Relaxed surfaces of HgBe6H12 (R-3)

Miller indices refer to the conventional cell with roughly a = 10.4 Å, c = 5.8 Å. A slab's termination, or an adsorbate's site, needn't be the most stable one. Unless it was free, the lattice is the bulk crystal's, which may come from another functional.

A (21-31) slab (24 Be, 48 H and 4 Hg atoms), relaxed in r2SCAN+rVV10 with the first 34 atoms held:
76
Lattice="6.3242 0 0 0.5344 9.7521 0 0 0 25.1747" pbc="T T F"
Be 3.4 8.443 10.572
Be 3.421 1.226 10.669
H 4.566 7.675 10.813
H 0.513 1.33 10.876
Be 1.215 2.549 11.035
H 2.853 0.005 11.13
H 2.622 2.337 11.081
Hg 4.572 4.64 11.118
H 6.291 9.275 11.105
Be 1.605 6.731 11.201
H 6.523 6.944 11.154
H 4.579 1.605 11.423
H 2.308 7.951 11.359
Be 5.724 8.054 11.567
Be 5.745 0.837 11.664
H 0.798 3.376 12.123
H 1.98 5.803 12.227
H 5.414 8.117 12.948
H 6.06 0.792 13.051
Be 1.114 3.331 13.511
Be 1.669 5.867 13.608
H 2.28 2.563 13.751
H 5.085 5.97 13.815
H 4.005 4.163 14.044
H 0.87 6.977 14.02
Be 5.788 7.189 13.974
Be 5.643 1.619 14.139
H 4.237 1.832 14.093
H 1.102 4.645 14.069
Hg 2.821 9.28 14.057
H 6.346 2.839 14.298
H 2.827 6.245 14.362
Be 3.438 2.942 14.506
Be 3.993 5.478 14.603
H 4.101 2.436 7.191
H 4.859 4.819 7.202
H 4.344 7.17 7.297
H 2.05 6.813 7.835
Be 4.848 3.53 7.852
Be 4.955 6.025 8
Hg 6.731 9.555 8.035
H 6.145 2.979 8.056
H 1.517 4.645 8.098
H 1.926 2.385 8.159
Be 3.322 2.341 8.445
Be 3.33 7.167 8.386
Be 1.053 3.413 8.642
H 6.238 6.362 8.553
Be 1.286 5.927 8.679
H 3.968 3.502 9.016
H 3.984 6.063 9.068
H 3.225 8.4 9.128
H 3.643 1.179 9.235
H 0.887 3.514 10.039
H 1.819 5.951 10.017
H 5.971 0.654 15.135
H 5.574 7.97 15.158
H 3.216 2.99 15.94
H 4.168 5.52 16.047
H 3.409 7.857 16.107
H 2.891 0.667 16.158
Be 5.806 0.756 16.533
Be 6.107 7.993 16.496
H 1.155 7.558 16.621
Be 3.537 1.827 16.729
Be 4.063 6.753 16.789
H 4.932 1.783 17.016
H 0.713 1.189 17.119
Hg 0.662 4.365 17.139
H 5.876 9.276 17.077
Be 2.438 7.896 17.175
Be 2.011 0.639 17.323
H 5.343 7.107 17.34
H 3.049 6.75 17.878
H 2.758 1.732 17.983
H 2.535 9.101 17.973

A (21-31) slab (24 Be, 48 H and 4 Hg atoms), relaxed in r2SCAN+rVV10 with the first 38 atoms held:
76
Lattice="6.3242 0 0 0.5344 9.7521 0 0 0 26.8233" pbc="T T F"
H 5.414 8.117 10.833
H 6.06 0.792 10.937
Be 1.114 3.331 11.396
Be 1.669 5.867 11.493
H 2.28 2.563 11.637
H 5.085 5.97 11.701
H 4.005 4.163 11.93
H 0.87 6.977 11.906
Be 5.788 7.189 11.86
Hg 2.821 9.28 11.942
Be 5.643 1.619 12.025
H 4.237 1.832 11.979
H 1.102 4.645 11.955
H 6.346 2.839 12.184
H 2.827 6.245 12.248
Be 3.438 2.942 12.391
Be 3.993 5.478 12.488
H 5.371 8.016 12.948
H 6.018 0.691 13.051
H 3.127 3.005 13.772
H 4.308 5.433 13.876
Be 5.686 7.971 14.335
Be 5.707 0.755 14.432
H 2.799 0.858 14.64
H 0.528 7.203 14.576
H 4.908 1.865 14.845
Be 3.501 2.077 14.799
Hg 0.534 4.168 14.881
H 2.485 6.472 14.918
H 2.253 8.803 14.869
H 5.674 9.285 14.894
Be 3.892 6.259 14.964
H 4.594 7.479 15.123
H 0.541 1.133 15.186
Be 1.686 7.582 15.33
Be 1.707 0.366 15.427
H 3.085 2.904 15.886
H 4.266 5.331 15.99
H 3.687 0.993 7.755
H 2.837 9.047 7.946
H 2.179 6.796 8.084
H 5.859 9.084 8.629
Be 2.644 0.482 8.662
Be 2.934 7.877 8.715
Be 4.651 0.598 8.804
H 5.569 1.695 8.86
Hg 3.95 4.116 8.887
H 6.307 6.84 8.992
H 4.207 7.326 9.02
H 1.459 1.153 9.084
Be 1.365 6.81 9.301
Be 5.447 7.923 9.413
H 3.58 0.377 9.782
Be 0.304 1.647 9.824
H 2.01 7.989 9.839
H 0.711 3.048 10.022
H 1.764 5.686 10.079
H 1.591 7.762 16.744
H 2.11 0.648 16.802
Be 2.517 2.049 16.999
H 5.565 3.319 17.041
H 1.345 5.459 16.985
Be 4.232 5.526 17.41
Be 1.99 6.638 17.522
H 1.362 2.544 17.739
H 5.473 6.122 17.803
H 3.373 6.608 17.831
Hg 5.729 9.333 17.937
H 3.576 2.001 17.964
Be 4.493 3.098 18.019
Be 0.421 5.571 18.108
Be 0.176 3.214 18.161
H 3.82 4.365 18.194
H 1.177 6.653 18.739
H 0.518 4.402 18.878
H 5.458 2.703 19.069

A (10-11) slab (36 Be, 72 H and 6 Hg atoms), relaxed in r2SCAN+rVV10 with the first 44 atoms held:
114
Lattice="6.3242 0 0 -1.7518 11.793 0 0 0 28.7212" pbc="T T F"
H 2.022 4.155 11.689
H 4.308 10.052 11.689
Hg 4.572 2.558 11.93
Hg 0.534 8.455 11.93
H 0.798 0.961 12.172
H 3.085 6.857 12.172
Be 1.605 4.33 13.044
Be 3.892 10.226 13.044
H 0.199 4.537 13.11
H 2.485 10.433 13.11
H 4.566 5.342 13.178
H 0.528 11.238 13.178
Be 1.114 0.23 13.352
Be 3.4 6.127 13.352
H 1.98 3.014 13.472
H 4.266 8.91 13.472
H 2.308 5.308 13.79
H 4.594 11.204 13.79
Be -0.6 5.294 14.021
Be 1.686 11.19 14.021
H 4.005 0.686 14.23
H -0.033 6.582 14.23
H 1.102 1.092 14.492
H 3.388 6.988 14.492
Be 1.669 2.38 14.7
Be 3.955 8.277 14.7
H 5.085 2.366 14.931
H 1.047 8.263 14.931
H 5.414 4.661 15.25
H 1.376 10.557 15.25
Be 3.993 1.547 15.369
Be -0.045 7.444 15.369
H 2.827 2.333 15.543
H -1.211 8.229 15.543
H 0.87 3.137 15.611
H 3.156 9.034 15.611
Be 5.788 3.345 15.677
Be 1.75 9.241 15.677
H 4.308 0.817 16.549
H 0.27 6.713 16.549
Hg 2.821 5.116 16.791
Hg -1.217 11.013 16.791
H 5.371 3.519 17.032
H 1.333 9.415 17.032
Hg -1.559 11.457 6.807
H 4.302 2.394 7.398
H 0.277 8.276 7.4
H 2.13 1.954 8.241
H 4.428 7.837 8.248
H 0.097 2.718 8.325
H 2.397 8.609 8.324
Be 3.515 1.68 8.419
Be -0.509 7.571 8.427
H 3.731 0.267 8.467
Be 5.041 3.005 8.532
H -0.284 6.16 8.48
Be 1.017 8.894 8.529
H 4.73 4.379 8.749
H 0.704 10.267 8.74
Be 1.279 2.661 9.142
Be 3.575 8.55 9.145
H 1.908 3.929 9.358
H 4.208 9.812 9.376
H 4.254 2.263 9.515
Be 5.454 5.352 9.523
H 0.228 8.162 9.518
Be 1.411 11.248 9.516
H 2.145 5.999 10.149
H 6.175 0.103 10.151
H 1.01 2.07 10.397
H 3.296 7.966 10.401
H 2.238 0.039 10.455
Be 1.514 4.746 10.468
H 0.084 4.882 10.495
H 4.536 5.946 10.463
Be 3.798 10.64 10.471
H 2.369 10.781 10.487
Be 1.002 0.692 10.777
Be 3.294 6.588 10.78
Be 4.105 1.086 17.944
Be 0.061 6.982 17.941
H 0.986 2.79 18.234
H 3.271 8.689 18.226
H 2.869 1.739 18.267
Be 5.881 2.93 18.25
H 0.059 5.605 18.32
H 5.143 7.625 18.258
Be 1.841 8.825 18.254
H 2.345 11.5 18.324
H 5.256 1.675 18.571
H 1.21 7.572 18.572
Be 1.944 2.323 19.205
H 3.127 5.408 19.204
Be 4.226 8.219 19.198
H -0.899 11.307 19.206
H 5.472 3.758 19.345
H 1.447 9.642 19.363
Be -0.22 5.021 19.576
Be 2.076 10.909 19.579
H 2.651 3.304 19.982
H 4.949 9.192 19.973
Be 2.338 4.677 20.192
H 3.639 7.411 20.241
Be 4.638 10.566 20.189
Be 1.592 0.097 20.302
H 1.376 1.511 20.255
Be 3.864 6 20.294
H 0.958 4.962 20.397
H 3.258 10.853 20.396
H 5.252 5.734 20.474
H 1.225 11.617 20.48
H 3.078 5.295 21.321
H -0.947 11.177 21.324
Hg 4.914 2.114 21.914

A (40-41) slab (30 Be, 60 H and 5 Hg atoms), relaxed in r2SCAN+rVV10 with the first 36 atoms held:
95
Lattice="9.7667 0 0 4.1912 8.8217 0 0 0 24.4961" pbc="T T F"
Be 2.958 0.158 10.33
Be 1.151 1.968 10.303
Be 8.355 2.328 10.533
H 7.29 1.381 10.636
H 1.702 0.703 10.691
H 9.605 1.703 10.802
H 1.853 3.025 10.932
H 10.543 8.085 10.993
H 5.903 5.957 11.115
Hg 4.883 3.086 11.277
H 3.864 0.216 11.439
H 7.914 3.148 11.623
H 3.414 6.909 11.562
H 9.928 4.47 11.753
H 2.476 4.792 11.919
H 8.065 5.469 11.863
Be 11.178 3.845 12.022
Be 6.809 6.015 12.224
Be 8.616 4.205 12.252
Be 12.379 6.112 12.434
Be 10.571 7.922 12.407
Be 8.009 8.282 12.636
H 6.944 7.335 12.74
H 11.122 6.657 12.795
H 9.259 7.657 12.905
H 7.082 0.158 13.036
H 6.006 5.218 13.096
H 11.132 3.089 13.219
Hg 0.346 0.219 13.381
H 3.518 6.17 13.543
H 3.376 0.28 13.726
H 8.644 4.042 13.665
H 5.391 1.602 13.856
H 7.706 1.924 14.022
H 3.528 2.602 13.967
Be 6.641 0.977 14.125
Hg 4.191 8.778 6.988
H 4.916 1.148 7.442
H 2.702 1.839 7.354
H 4.485 5.47 7.418
H 7.172 1.903 7.506
H 6.602 4.189 7.767
H 2.486 4.225 8.005
Be 6.085 1.267 8.242
Be 3.759 1.386 8.26
Be 5.589 5.062 8.314
Be 2.407 2.842 8.384
Be 7.027 3.006 8.465
Be 3.57 5.063 8.507
H 6.344 6.161 8.765
H 6.399 0.045 8.896
H 1.145 2.402 8.922
Hg 9.516 5.937 8.937
H 3.548 0.234 9.027
H 5.892 2.397 9.115
H 3.564 2.505 9.173
H 8.202 3.123 9.308
H 4.671 4.543 9.313
H 12.647 6.082 9.258
H 4.746 7.508 9.786
H 12.595 8.313 9.754
Be 5.939 6.781 9.986
Be 7.165 0.062 10.123
Be 3.439 7.084 10.14
H 7.057 7.584 10.137
Be 2.29 3.228 14.329
Be 4.076 1.319 14.362
Be 7.828 3.247 14.534
H 2.35 4.61 14.52
Be 5.981 5.054 14.524
Be 3.488 5.377 14.685
H 6.598 3.829 14.925
H 4.672 4.639 14.903
H 6.804 0.183 15.352
H 6.539 6.078 15.385
H 4.75 7.614 15.364
H 1.681 0.842 15.483
H 9.108 0.918 15.547
H 1.697 3.117 15.633
H 4.094 0.906 15.746
H 8.614 3.271 15.746
Hg 9.663 6.208 15.708
H 3.064 6.009 15.89
Be 7.972 0.318 16.201
Be 5.852 7.083 16.156
Be 2.825 0.492 16.284
Be 1.486 1.962 16.394
Be 8.921 2.055 16.409
Be 3.834 7.088 16.36
H 6.923 7.932 16.668
H 12.595 7.966 16.916
H 7.823 1.434 17.146
H 10.089 2.183 17.207
H 4.941 6.655 17.242
H 2.54 1.507 17.305

A (11-23) slab (36 Be, 72 H and 6 Hg atoms), relaxed in r2SCAN+rVV10 with the first 47 atoms held:
114
Lattice="6.3242 0 0 -2.2862 15.8929 0 0 0 26.3074" pbc="T T F"
H 3.731 9.697 11.045
Be 1.152 0.885 11.071
Be 5.152 1.954 11.052
Be -1.071 14.223 11.189
Hg 2.286 4.665 11.35
Be 3.357 10.999 11.512
Be -0.579 7.376 11.649
Be 3.421 8.444 11.63
H 1.951 11.123 11.691
H -1.445 15.526 11.656
H 0.513 8.292 11.804
H 1.719 1.778 12.024
H -0.264 6.076 12.136
H -0.007 11.718 12.237
H 4.579 7.891 12.267
H -1.488 13.533 12.368
H 5.14 1.938 12.48
H 4.06 11.317 12.7
H -0.307 4.083 12.848
H 2.622 8.486 12.813
Be 1.152 11.164 12.874
Be -1.173 12.233 12.855
Be 1.215 8.609 12.992
Hg 2.286 14.944 13.154
Be -0.681 5.385 13.315
Be 5.707 2.83 13.433
Be 1.707 1.762 13.453
H 4.237 5.509 13.494
H 0.841 9.912 13.459
H 2.799 2.678 13.608
H 1.719 12.057 13.828
H 2.022 0.462 13.94
H 2.28 6.104 14.04
H 0.541 2.277 14.07
H 0.798 7.919 14.171
H -1.185 12.217 14.283
H 0.022 5.703 14.503
H 4.908 2.872 14.617
Be 3.438 5.55 14.678
Be 1.114 6.619 14.658
H -0.307 14.362 14.652
Be 3.501 2.995 14.796
Hg 4.572 9.33 14.957
Be -0.681 15.664 15.118
Be -0.617 13.109 15.236
H 3.127 4.298 15.262
Be 1.707 12.041 15.256
H 2.419 3.054 7.15
Hg 0.163 0.099 7.427
H 1.48 5.174 7.413
H 2.15 7.466 8.003
H 4.579 3.652 8.061
Be 1.606 3.886 8.07
H -0.16 6.76 8.105
Be 1.213 6.348 8.208
Be 3.368 2.906 8.269
H 3.624 1.524 8.532
H 0.4 3.25 8.531
H 3.995 6.397 8.851
Be 5.525 3.779 9.143
H 2.241 13.268 9.064
H 2.543 3.664 9.176
Be 5.371 6.382 9.257
Be 2.788 7.033 9.286
Hg 0.197 10.352 9.262
H 1.599 15.413 9.437
H 1.694 6.09 9.536
Be 3.341 0.806 9.744
H -0.614 5.081 9.701
H 1.922 0.791 9.877
H -1.858 13.894 9.989
Be 3.269 13.104 10.123
Be 1.512 14.127 10.059
H -0.667 7.376 10.233
H 3.643 11.74 10.317
H 5.107 3.225 10.402
H -0.093 1.244 10.465
H 2.805 7.844 10.456
H 0.239 13.839 10.672
H 3.911 1.283 10.938
H 2.46 13.765 11.101
H 4.393 0.245 15.195
H 2.96 12.691 15.362
H 0.292 0.152 15.631
H 0.631 12.757 15.84
H 4.051 6.15 15.854
H 1.743 10.766 15.899
H 3.211 2.259 15.992
H 1.2 6.619 16.074
Be 3.585 0.895 16.181
Be 3.053 15.76 16.234
H 2.393 0.099 16.319
H -1.386 13.218 16.436
H 1.135 8.914 16.608
Be 3.516 13.188 16.554
H 5.163 7.905 16.769
H 2.947 14.469 16.839
Hg 0.329 3.66 17.039
Be 4.069 6.964 17.021
Be 1.484 7.614 17.049
H 4.349 10.351 17.12
H 4.617 0.727 17.233
Be 1.342 10.213 17.163
H 2.861 7.603 17.452
H 0.163 10.753 17.803
H 3.218 12.469 17.765
Be 3.505 11.092 18.024
Be -0.68 7.651 18.097
H 0.692 7.234 18.201
Be -1.054 10.121 18.236
H 2.312 10.318 18.226
H 4.705 6.535 18.307
H -0.943 8.828 18.889
H 4.449 10.95 19.149

A (21-31) slab (36 Be, 72 H and 6 Hg atoms), relaxed in r2SCAN+rVV10 with the first 38 atoms held:
114
Lattice="6.3242 0 0 0.5344 9.7521 0 0 0 31.0523" pbc="T T F"
H 5.414 8.117 12.948
H 6.06 0.792 13.051
Be 1.114 3.331 13.511
Be 1.669 5.867 13.608
H 2.28 2.563 13.751
H 5.085 5.97 13.815
H 4.005 4.163 14.044
H 0.87 6.977 14.02
Be 5.788 7.189 13.974
Be 5.643 1.619 14.139
H 4.237 1.832 14.093
H 1.102 4.645 14.069
Hg 2.821 9.28 14.057
H 6.346 2.839 14.298
H 2.827 6.245 14.362
Be 3.438 2.942 14.506
Be 3.993 5.478 14.603
H 5.371 8.016 15.062
H 6.018 0.691 15.166
H 3.127 3.005 15.886
H 4.308 5.433 15.99
Be 5.686 7.971 16.449
Be 5.707 0.755 16.546
H 0.528 7.203 16.69
H 2.799 0.858 16.754
Be 3.501 2.077 16.913
H 4.908 1.865 16.959
Hg 0.534 4.168 16.996
H 2.485 6.472 17.032
H 2.253 8.803 16.983
H 5.674 9.285 17.008
Be 3.892 6.259 17.078
H 4.594 7.479 17.237
H 0.541 1.133 17.301
Be 1.686 7.582 17.445
Be 1.707 0.366 17.542
H 3.085 2.904 18.001
H 4.266 5.331 18.105
H 4.119 2.397 7.182
H 4.921 4.714 7.185
H 4.354 7.009 7.249
H 2.06 6.718 7.844
Be 4.899 3.447 7.856
H 6.183 2.863 8.025
Be 4.985 5.905 7.989
H 1.509 4.565 8.061
Hg 6.781 9.462 8.1
H 1.958 2.333 8.159
Be 3.363 7.035 8.344
Be 3.351 2.304 8.437
H 6.25 6.303 8.528
Be 1.062 3.339 8.627
Be 1.277 5.832 8.666
H 4.04 3.433 9.039
H 3.356 8.3 9.008
H 4.012 5.954 9.066
H 3.685 1.109 9.152
H 0.879 3.46 10.021
H 1.725 5.803 10.025
Be 3.428 8.34 10.442
Be 3.403 1.127 10.561
H 0.447 1.327 10.838
H 4.563 7.639 10.883
H 3.299 9.671 10.924
H 2.611 2.229 11.013
Be 1.214 2.502 11.021
H 2.276 7.864 11.136
H 6.34 9.223 11.115
Be 1.538 6.659 11.151
H 6.476 6.894 11.225
H 4.522 1.467 11.382
Hg 4.637 4.564 11.365
Be 5.726 8.034 11.584
Be 5.731 0.788 11.657
H 0.862 3.344 12.115
H 1.993 5.815 12.218
H 1.362 7.634 18.834
H 1.959 0.352 18.937
Be 3.414 2.909 19.395
Be 3.954 5.414 19.468
H 4.623 2.229 19.671
Hg 5.042 8.885 19.688
H 3.204 6.555 19.827
H 3.339 4.225 19.937
H 1.079 5.585 19.916
Be 1.817 6.789 19.901
Be 1.607 1.194 20.031
H 0.21 1.468 20.039
H 6.381 3.777 20.129
H 2.374 2.369 20.215
H 5.117 5.81 20.169
Be 5.742 2.569 20.491
Be 6.251 5.108 20.61
H 1.942 0.236 21.032
H 1.63 7.646 21.027
H 5.46 2.587 21.9
H 5.105 0.264 22.013
H 6.323 5.148 22.044
H 5.668 7.494 21.986
Be 1.759 0.357 22.425
Be 2.078 7.616 22.386
H 3.43 7.146 22.525
Be 5.794 1.393 22.615
Be 6.316 6.413 22.708
H 0.863 1.364 22.894
H 2.962 0.833 23.027
Hg 2.898 3.987 22.952
H 1.846 8.884 22.991
Be 4.695 7.544 23.064
Be 4.246 0.249 23.196
H 1.295 6.73 23.209
H 5.325 6.44 23.803
H 5.026 1.3 23.87
H 4.758 8.734 23.867
